Relaxed structures: I4/mmm Bi2O2Te(112) on F-43m BAs(111)B

2 cells of Bi2O2Te(112) on 8 of BAs(111)B, with [11-1] along [10-1]; the film is strained by +4.0% and −2.6% in the plane and +0.1% along its normal. The learned potential PET-MAD placed the film on the substrate, for up to three pairs of terminations. DFT then relaxed up to 6 Å on each side of the interface, with the rest of the substrate held and the rest of the film rigid, and the same atoms of each slab alone.

The interface (64 As, 64 B, 36 Bi, 36 O and 18 Te atoms), relaxed in r2SCAN+rVV10:
218
Lattice="6.7606 0 0 0 11.7097 0 0 0 57.6" pbc="T T F"
B 1.694 1.057 6.924
B 0.07 3.866 6.923
B 3.316 3.871 6.925
B 5.074 6.912 6.924
B 3.451 9.72 6.923
B 6.696 9.726 6.925
As 3.495 1.893 7.064
As 6.648 1.885 7.066
As 5.074 4.883 7.126
As 1.692 5.016 7.065
As 0.115 7.748 7.064
As 3.268 7.74 7.066
As 1.694 10.738 7.126
As 5.073 10.87 7.065
B 3.39 1.949 9.215
B 6.756 1.949 9.214
B 1.693 4.89 9.213
B 0.009 7.804 9.215
B 3.376 7.804 9.214
B 5.074 10.744 9.213
B 5.074 4.881 9.271
B 1.694 10.736 9.271
As 3.387 0.005 9.92
As 6.76 0.005 9.92
As 1.693 2.931 9.906
As 5.073 2.926 9.92
As 0.007 5.86 9.92
As 3.38 5.86 9.92
As 1.693 8.781 9.92
As 5.073 8.786 9.906
B 0 0 11.977
B 3.38 0 11.977
B 1.69 2.927 11.977
B 5.07 2.927 11.977
B 0 5.855 11.977
B 3.38 5.855 11.977
B 1.69 8.782 11.977
B 5.07 8.782 11.977
As 1.69 0.976 12.667
As 5.07 0.976 12.667
As 0 3.903 12.667
As 3.38 3.903 12.667
As 1.69 6.831 12.667
As 5.07 6.831 12.667
As 0 9.758 12.667
As 3.38 9.758 12.667
B 1.69 0.976 14.737
B 5.07 0.976 14.737
B 0 3.903 14.737
B 3.38 3.903 14.737
B 1.69 6.831 14.737
B 5.07 6.831 14.737
B 0 9.758 14.737
B 3.38 9.758 14.737
As 0 1.952 15.427
As 3.38 1.952 15.427
As 1.69 4.879 15.427
As 5.07 4.879 15.427
As 0 7.807 15.427
As 3.38 7.807 15.427
As 1.69 10.734 15.427
As 5.07 10.734 15.427
B 0 1.952 17.497
B 3.38 1.952 17.497
B 1.69 4.879 17.497
B 5.07 4.879 17.497
B 0 7.807 17.497
B 3.38 7.807 17.497
B 1.69 10.734 17.497
B 5.07 10.734 17.497
As 0 0 18.187
As 3.38 0 18.187
As 1.69 2.927 18.187
As 5.07 2.927 18.187
As 0 5.855 18.187
As 3.38 5.855 18.187
As 1.69 8.782 18.187
As 5.07 8.782 18.187
B 0 0 20.257
B 3.38 0 20.257
B 1.69 2.927 20.257
B 5.07 2.927 20.257
B 0 5.855 20.257
B 3.38 5.855 20.257
B 1.69 8.782 20.257
B 5.07 8.782 20.257
As 1.69 0.976 20.947
As 5.07 0.976 20.947
As 0 3.903 20.947
As 3.38 3.903 20.947
As 1.69 6.831 20.947
As 5.07 6.831 20.947
As 0 9.758 20.947
As 3.38 9.758 20.947
B 1.693 0.977 23.029
B 5.07 0.977 23.022
B 0.007 3.904 23
B 3.374 3.902 22.997
B 1.693 6.836 23.028
B 5.071 6.851 22.996
B 0.011 9.762 23.021
B 3.368 9.757 23.027
As 5.068 4.889 23.6
As 0.001 1.956 23.706
As 3.385 1.962 23.718
As 1.694 4.883 23.717
As 0.005 7.812 23.719
As 3.38 7.805 23.727
As 5.069 10.723 23.677
As 1.686 10.746 23.759
B 5.063 4.897 25.586
B 5.06 10.753 25.719
B 3.409 1.96 25.804
B 6.738 1.969 25.788
B 1.708 4.879 25.825
B 0.048 7.845 25.809
B 3.35 7.819 25.809
B 1.7 10.706 25.88
As 5.088 3.018 26.45
As 6.717 5.851 26.379
As 5.069 8.784 26.424
As 3.413 0.015 26.509
As 6.715 0.018 26.47
As 1.697 2.907 26.455
As 3.445 5.844 26.478
As 1.706 8.776 26.652
B 1.618 3.069 28.502
B 5.218 8.768 28.49
Bi 5.342 4.995 28.635
Bi 5.159 11.686 28.898
O 0.735 3.714 29.2
O 6.254 9.121 29.188
Te 3.339 8.204 29.721
Te 3.358 2.294 29.819
O 6.732 6.322 30.038
O 0.078 0.896 30.067
Bi 1.811 5.427 30.771
Bi 1.819 11.331 30.81
Bi 5.998 7.873 31.318
Bi 6.324 2.233 31.734
O 1.171 3.945 32.371
O 1.265 6.781 32.44
O 1.222 9.895 32.439
Te 4.519 11.348 32.436
O 1.213 1.001 32.486
Te 4.573 5.409 32.543
Bi 2.769 8.329 33.248
Bi 2.881 2.482 33.346
Bi 0.651 5.377 34.174
Bi 0.632 11.094 34.235
O 2.305 1.045 35.012
Te 5.677 2.492 35.019
O 2.305 3.954 35.01
O 2.305 6.9 35.012
Te 5.677 8.347 35.019
O 2.305 9.809 35.01
Bi 3.96 5.477 35.815
Bi 3.96 11.332 35.815
Bi 1.782 2.473 36.768
Bi 1.782 8.328 36.768
O 3.415 1.027 37.584
O 3.415 3.973 37.586
Te 0.027 5.419 37.593
O 3.415 6.882 37.584
O 3.415 9.828 37.586
Te 0.027 11.274 37.593
Bi 5.071 2.549 38.389
Bi 5.071 8.404 38.389
Bi 2.892 5.401 39.342
Bi 2.892 11.255 39.342
O 4.525 1.045 40.16
Te 1.137 2.492 40.167
O 4.525 3.954 40.158
O 4.525 6.9 40.16
Te 1.137 8.347 40.167
O 4.525 9.809 40.158
Bi 6.181 5.477 40.963
Bi 6.181 11.332 40.963
Bi 4.003 2.473 41.916
Bi 4.003 8.328 41.916
O 5.636 1.027 42.732
O 5.636 3.973 42.734
Te 2.248 5.419 42.741
O 5.636 6.882 42.732
O 5.636 9.828 42.734
Te 2.248 11.274 42.741
Bi 0.531 2.549 43.537
Bi 0.531 8.404 43.537
Bi 5.113 5.401 44.49
Bi 5.113 11.255 44.49
O 6.746 1.045 45.308
Te 3.358 2.492 45.315
O 6.746 3.954 45.306
O 6.746 6.9 45.308
Te 3.358 8.347 45.315
O 6.746 9.809 45.306
Bi 1.641 5.477 46.111
Bi 1.641 11.332 46.111
Bi 6.275 2.511 47.103
Bi 6.275 8.366 47.103
O 1.08 1 47.866
O 1.078 4.032 47.863
Te 4.483 5.438 47.852
O 1.08 6.854 47.866
O 1.078 9.886 47.863
Te 4.483 11.293 47.852
Bi 2.847 2.52 48.883
Bi 2.847 8.375 48.883
Bi 0.686 5.434 49.574
Bi 0.686 11.289 49.574
O 2.294 0.939 50.342
O 2.3 4.089 50.343
O 2.294 6.793 50.342
O 2.3 9.944 50.343
Te 5.54 2.513 50.484
Te 5.54 8.368 50.484
Bi 3.97 5.447 50.729
Bi 3.97 11.302 50.729

The strained slab of I4/mmm Bi2O2Te(112) alone (36 Bi, 36 O and 18 Te atoms), relaxed in r2SCAN+rVV10:
90
Lattice="6.7606 0 0 0 11.7097 0 0 0 34.56" pbc="T T F"
Bi 5.108 5.43 6.683
Bi 5.11 11.288 6.684
Te 3.503 2.499 6.962
Te 3.503 8.354 6.962
O 0.008 0.928 7.099
O 0.009 4.083 7.101
O 0.006 6.781 7.098
O 0.01 9.937 7.102
Bi 1.629 5.44 7.867
Bi 1.629 11.294 7.867
Bi 6.235 2.507 8.557
Bi 6.233 8.36 8.554
O 1.231 0.98 9.579
O 1.228 4.024 9.576
Te 4.585 5.421 9.566
O 1.232 6.834 9.581
O 1.227 9.88 9.575
Te 4.586 11.276 9.567
Bi 2.805 2.523 10.307
Bi 2.804 8.378 10.307
Bi 0.704 5.424 11.347
Bi 0.704 11.279 11.346
O 2.321 1.051 12.13
Te 5.694 2.498 12.136
O 2.321 3.96 12.128
O 2.321 6.906 12.13
Te 5.694 8.353 12.136
O 2.321 9.815 12.128
Bi 3.977 5.483 12.933
Bi 3.977 11.338 12.933
Bi 1.798 2.479 13.885
Bi 1.798 8.334 13.885
O 3.431 1.033 14.702
O 3.431 3.979 14.704
Te 0.043 5.426 14.71
O 3.431 6.888 14.702
O 3.431 9.834 14.704
Te 0.043 11.28 14.71
Bi 5.087 2.555 15.507
Bi 5.087 8.41 15.507
Bi 2.909 5.407 16.459
Bi 2.909 11.262 16.459
O 4.542 1.051 17.278
Te 1.154 2.498 17.284
O 4.542 3.96 17.276
O 4.542 6.906 17.278
Te 1.154 8.353 17.284
O 4.542 9.815 17.276
Bi 6.198 5.483 18.081
Bi 6.198 11.338 18.081
Bi 4.019 2.479 19.034
Bi 4.019 8.334 19.034
O 5.652 1.033 19.85
O 5.652 6.888 19.85
O 5.652 3.979 19.852
Te 2.264 5.426 19.858
O 5.652 9.834 19.852
Te 2.264 11.28 19.858
Bi 0.547 2.555 20.655
Bi 0.547 8.41 20.655
Bi 5.13 5.407 21.608
Bi 5.13 11.262 21.608
O 0.002 1.051 22.426
Te 3.374 2.498 22.432
O 0.002 3.96 22.424
O 0.002 6.906 22.426
Te 3.374 8.353 22.432
O 0.002 9.815 22.424
Bi 1.658 5.483 23.229
Bi 1.658 11.338 23.229
Bi 6.292 2.517 24.221
Bi 6.292 8.372 24.221
O 1.096 1.006 24.984
O 1.094 4.038 24.981
Te 4.499 5.444 24.97
O 1.096 6.861 24.984
O 1.094 9.893 24.981
Te 4.499 11.299 24.97
Bi 2.863 2.526 26
Bi 2.863 8.381 26
Bi 0.703 5.441 26.691
Bi 0.703 11.295 26.691
O 2.31 0.945 27.46
O 2.316 4.095 27.461
O 2.31 6.8 27.46
O 2.316 9.95 27.461
Te 5.556 2.519 27.602
Te 5.556 8.374 27.602
Bi 3.986 5.453 27.846
Bi 3.986 11.308 27.846

The interface (64 As, 64 B, 36 Bi, 36 O and 18 Te atoms), relaxed in r2SCAN+rVV10:
218
Lattice="6.7606 0 0 0 11.7097 0 0 0 60.48" pbc="T T F"
As 5.098 2.957 7.414
As 1.717 8.812 7.414
B 3.592 2.073 8.902
B 6.554 2.083 8.914
B 0.211 7.928 8.902
B 3.174 7.938 8.914
B 5.088 4.651 8.966
B 1.708 10.505 8.966
B 1.708 4.896 9.197
B 5.089 10.751 9.197
As 0.042 0.033 9.426
As 3.377 0.029 9.425
As 1.701 2.927 9.427
As 3.423 5.888 9.426
As 6.758 5.883 9.425
As 5.081 8.782 9.427
As 5.051 2.939 10.06
As 1.671 8.794 10.06
B 0.003 0.014 11.631
B 3.379 0.015 11.63
B 1.688 2.916 11.648
B 3.383 5.869 11.631
B 6.76 5.87 11.63
B 5.068 8.77 11.648
B 5.074 2.915 11.979
B 1.693 8.77 11.979
As 1.693 0.97 12.348
As 5.073 6.825 12.348
As 5.07 0.942 12.409
As 0.022 3.932 12.406
As 3.355 3.919 12.401
As 1.689 6.797 12.409
As 3.402 9.787 12.406
As 6.735 9.773 12.401
B 1.69 0.976 14.464
B 5.07 0.976 14.464
B 0 3.903 14.464
B 3.38 3.903 14.464
B 1.69 6.831 14.464
B 5.07 6.831 14.464
B 0 9.758 14.464
B 3.38 9.758 14.464
As 0 1.952 15.154
As 3.38 1.952 15.154
As 1.69 4.879 15.154
As 5.07 4.879 15.154
As 0 7.807 15.154
As 3.38 7.807 15.154
As 1.69 10.734 15.154
As 5.07 10.734 15.154
B 0 1.952 17.224
B 3.38 1.952 17.224
B 1.69 4.879 17.224
B 5.07 4.879 17.224
B 0 7.807 17.224
B 3.38 7.807 17.224
B 1.69 10.734 17.224
B 5.07 10.734 17.224
As 0 0 17.914
As 3.38 0 17.914
As 1.69 2.927 17.914
As 5.07 2.927 17.914
As 0 5.855 17.914
As 3.38 5.855 17.914
As 1.69 8.782 17.914
As 5.07 8.782 17.914
B 0 0 19.984
B 3.38 0 19.984
B 1.69 2.927 19.984
B 5.07 2.927 19.984
B 0 5.855 19.984
B 3.38 5.855 19.984
B 1.69 8.782 19.984
B 5.07 8.782 19.984
As 1.69 0.976 20.674
As 5.07 0.976 20.674
As 0 3.903 20.674
As 3.38 3.903 20.674
As 1.69 6.831 20.674
As 5.07 6.831 20.674
As 0 9.758 20.674
As 3.38 9.758 20.674
B 1.69 0.976 22.744
B 5.07 0.976 22.744
B 0 3.903 22.744
B 3.38 3.903 22.744
B 1.69 6.831 22.744
B 5.07 6.831 22.744
B 0 9.758 22.744
B 3.38 9.758 22.744
As 0 1.952 23.434
As 3.38 1.952 23.434
As 1.69 4.879 23.434
As 5.07 4.879 23.434
As 0 7.807 23.434
As 3.38 7.807 23.434
As 1.69 10.734 23.434
As 5.07 10.734 23.434
B 3.388 1.953 25.382
B 6.758 7.8 25.394
B 5.075 4.882 25.54
B 5.074 10.726 25.549
B 0.002 1.952 25.552
B 1.703 4.885 25.551
B 3.378 7.792 25.551
B 1.684 10.738 25.56
As 6.75 0.003 26.241
As 3.39 0.054 26.187
As 1.746 2.905 26.187
As 5.028 2.907 26.191
As 0.004 5.902 26.203
As 5.108 8.74 26.192
As 1.641 8.754 26.195
As 3.397 5.846 26.252
B 3.434 0.915 28.069
B 2.502 2.503 28.069
B 4.291 2.5 28.079
B 6.745 6.692 28.126
B 0.932 8.317 28.105
B 5.786 8.286 28.104
B 6.711 0.095 28.305
B 3.47 5.794 28.308
As 1.658 0.947 29.133
As 1.806 6.772 29.122
As 6.698 9.847 29.08
As 5.113 1.012 29.326
As 3.407 3.95 29.342
As 5.042 6.774 29.31
Te 6.323 9.78 31.655
Bi 1.108 6.846 31.845
Bi 1.116 1.01 31.92
Te 6.306 3.937 32.211
O 2.779 2.355 32.387
O 2.778 5.495 32.352
O 2.782 8.188 32.386
O 2.787 11.372 32.39
Bi 4.393 6.817 33.036
Bi 4.397 1.023 33.066
Bi 2.208 3.941 33.802
Bi 2.406 9.772 33.918
O 4.016 2.377 34.83
O 4.011 5.488 34.822
O 4.017 8.345 34.788
O 4.012 11.237 34.801
Te 0.554 0.966 34.979
Te 0.56 6.918 34.972
Bi 5.592 3.906 35.619
Bi 5.65 9.749 35.744
Bi 3.446 1.026 36.542
Bi 3.436 6.83 36.529
O 5.072 2.48 37.415
Te 1.684 3.942 37.423
O 5.072 5.389 37.417
O 5.072 8.335 37.415
Te 1.684 9.797 37.423
O 5.072 11.244 37.417
Bi 6.728 0.957 38.22
Bi 6.728 6.812 38.22
Bi 4.55 3.961 39.172
Bi 4.55 9.816 39.172
Te 2.795 1.014 39.997
O 6.183 2.461 39.991
O 6.183 5.407 39.989
Te 2.795 6.869 39.997
O 6.183 8.316 39.991
O 6.183 11.262 39.989
Bi 1.078 3.885 40.794
Bi 1.078 9.739 40.794
Bi 5.66 1.033 41.746
Bi 5.66 6.888 41.746
O 0.532 2.48 42.563
Te 3.905 3.942 42.571
O 0.532 5.389 42.565
O 0.532 8.335 42.563
Te 3.905 9.797 42.571
O 0.532 11.244 42.565
Bi 2.188 0.957 43.368
Bi 2.188 6.812 43.368
Bi 0.01 3.961 44.321
Bi 0.01 9.816 44.321
Te 5.015 1.014 45.145
O 1.643 2.461 45.139
O 1.643 5.407 45.137
Te 5.015 6.869 45.145
O 1.643 8.316 45.139
O 1.643 11.262 45.137
Bi 3.298 3.885 45.942
Bi 3.298 9.739 45.942
Bi 1.12 1.033 46.895
Bi 1.12 6.888 46.895
O 2.753 2.48 47.711
Te 6.126 3.942 47.719
O 2.753 5.389 47.713
O 2.753 8.335 47.711
Te 6.126 9.797 47.719
O 2.753 11.244 47.713
Bi 4.409 0.957 48.516
Bi 4.409 6.812 48.516
Bi 2.282 3.923 49.508
Bi 2.282 9.778 49.508
Te 0.49 0.996 50.257
O 3.845 2.402 50.268
O 3.848 5.434 50.271
Te 0.49 6.851 50.257
O 3.845 8.257 50.268
O 3.848 11.289 50.271
Bi 5.615 3.914 51.287
Bi 5.615 9.769 51.287
Bi 3.454 1 51.978
Bi 3.454 6.854 51.978
O 5.067 2.345 52.748
O 5.061 5.495 52.747
O 5.067 8.2 52.748
O 5.061 11.35 52.747
Te 1.547 3.921 52.889
Te 1.547 9.775 52.889
Bi 6.738 0.987 53.134
Bi 6.738 6.842 53.134
